Relaxed crystal structures

MgScHfN3 (Imm2), relaxed in r2SCAN:
{"group": "Imm2", "cell": {"a": 3.182, "b": 4.435, "c": 9.533}, "sites": [["Hf", "2a", 0, 0, 0], ["Sc", "2a", 0, 0, 0.3306], ["Mg", "2a", 0, 0, 0.6661], ["N", "2b", 0, 0.5, 0.9928], ["N", "2b", 0, 0.5, 0.3419], ["N", "2b", 0, 0.5, 0.6614]]}

Li2ScHfN3 (R3m), relaxed in r2SCAN:
{"group": "R3m", "cell": {"a": 3.229, "c": 24.115}, "sites": [["Hf", "3a", 0, 0, 0.381], ["Sc", "3a", 0, 0, 0.1614], ["Li", "3a", 0, 0, 0.9074], ["Li", "3a", 0, 0, 0.6269], ["N", "3a", 0, 0, -0.0009], ["N", "3a", 0, 0, 0.7653], ["N", "3a", 0, 0, 0.5395]]}

Li2ScHfN3 (R3m), relaxed in r2SCANh:
{"group": "R3m", "cell": {"a": 3.225, "c": 24.071}, "sites": [["Hf", "3a", 0, 0, 0.381], ["Sc", "3a", 0, 0, 0.1616], ["Li", "3a", 0, 0, 0.9076], ["Li", "3a", 0, 0, 0.6268], ["N", "3a", 0, 0, 0.9992], ["N", "3a", 0, 0, 0.7654], ["N", "3a", 0, 0, 0.5397]]}

Li2CaHf2N4 (R-3m), relaxed in r2SCAN:
{"group": "R-3m", "cell": {"a": 3.261, "c": 33}, "sites": [["Ca", "3a", 0, 0, 0], ["Hf", "6c", 0, 0, 0.4181], ["Li", "6c", 0, 0, 0.1858], ["N", "6c", 0, 0, 0.2848], ["N", "6c", 0, 0, 0.1209]]}

Li32Hf16AsN31 (P3m1), relaxed in r2SCAN:
{"group": "P3m1", "cell": {"a": 13.052, "c": 5.502}, "sites": [["As", "1a", 0, 0, 0.2879], ["N", "6e", 0.2558, 0.0004, 0.2186], ["N", "3d", 0.2507, 0.7493, 0.2175], ["N", "3d", 0.5, 0.5, 0.2182], ["N", "3d", 0.7494, 0.2506, 0.2193], ["Li", "1a", 0, 0, 0.6816], ["Li", "6e", 0.2565, 0.0034, 0.6202], ["Li", "3d", 0.2503, 0.7497, 0.6156], ["Li", "3d", 0.5, 0.5, 0.6187], ["Li", "3d", 0.7494, 0.2506, 0.6217], ["Hf", "1c", "2/3", "1/3", 0.0005], ["Hf", "3d", 0.9115, 0.0885, 0.9957], ["Hf", "3d", 0.1672, 0.8328, -0.0049], ["Hf", "3d", 0.4162, 0.5838, -0.0026], ["Hf", "6e", 0.9168, 0.3354, 0.0029], ["N", "1b", "1/3", "2/3", 0.779], ["N", "3d", 0.5835, 0.4165, 0.7803], ["N", "3d", 0.8319, 0.1681, 0.7797], ["N", "3d", 0.0851, 0.9149, 0.7931], ["N", "6e", 0.5824, 0.6659, 0.7789], ["Li", "1b", "1/3", "2/3", 0.3779], ["Li", "3d", 0.5839, 0.4161, 0.3833], ["Li", "3d", 0.8319, 0.1681, 0.3808], ["Li", "3d", 0.0963, 0.9037, 0.4004], ["Li", "6e", 0.5813, 0.6654, 0.3779]]}

Li2LuHfN3 (R3m), relaxed in r2SCAN:
{"group": "R3m", "cell": {"a": 3.29, "c": 24.528}, "sites": [["Hf", "3a", 0, 0, 0.3804], ["Lu", "3a", 0, 0, 0.1623], ["Li", "3a", 0, 0, 0.9112], ["Li", "3a", 0, 0, 0.6282], ["N", "3a", 0, 0, 0.0004], ["N", "3a", 0, 0, 0.7636], ["N", "3a", 0, 0, 0.5437]]}

Li2MgHf2N4 (P3m1), relaxed in r2SCAN:
{"group": "P3m1", "cell": {"a": 3.246, "c": 10.931}, "sites": [["Hf", "1a", 0, 0, 0], ["Hf", "1a", 0, 0, 0.4977], ["N", "1b", "1/3", "2/3", 0.0944], ["Mg", "1b", "1/3", "2/3", 0.2719], ["N", "1c", "2/3", "1/3", 0.3788], ["N", "1b", "1/3", "2/3", 0.5982], ["Li", "1c", "2/3", "1/3", 0.6948], ["Li", "1b", "1/3", "2/3", 0.8155], ["N", "1c", "2/3", "1/3", 0.8804]]}

Li2MgHf2N4 (Pm), relaxed in r2SCAN:
{"group": "Pm", "cell": {"a": 5.753, "b": 3.222, "c": 5.442, "beta": 88.31}, "sites": [["Hf", "1a", 0, 0, 0], ["Hf", "1b", 0.4768, 0.5, -0.0665], ["N", "1a", 0.3259, 0, 0.1682], ["N", "1b", 0.8001, 0.5, 0.2023], ["N", "1a", 0.6686, 0, 0.7382], ["N", "1b", 0.1478, 0.5, 0.7673], ["Li", "1a", 0.2022, 0, 0.5228], ["Li", "1b", 0.8608, 0.5, 0.5931], ["Mg", "1a", 0.62, 0, 0.3674]]}
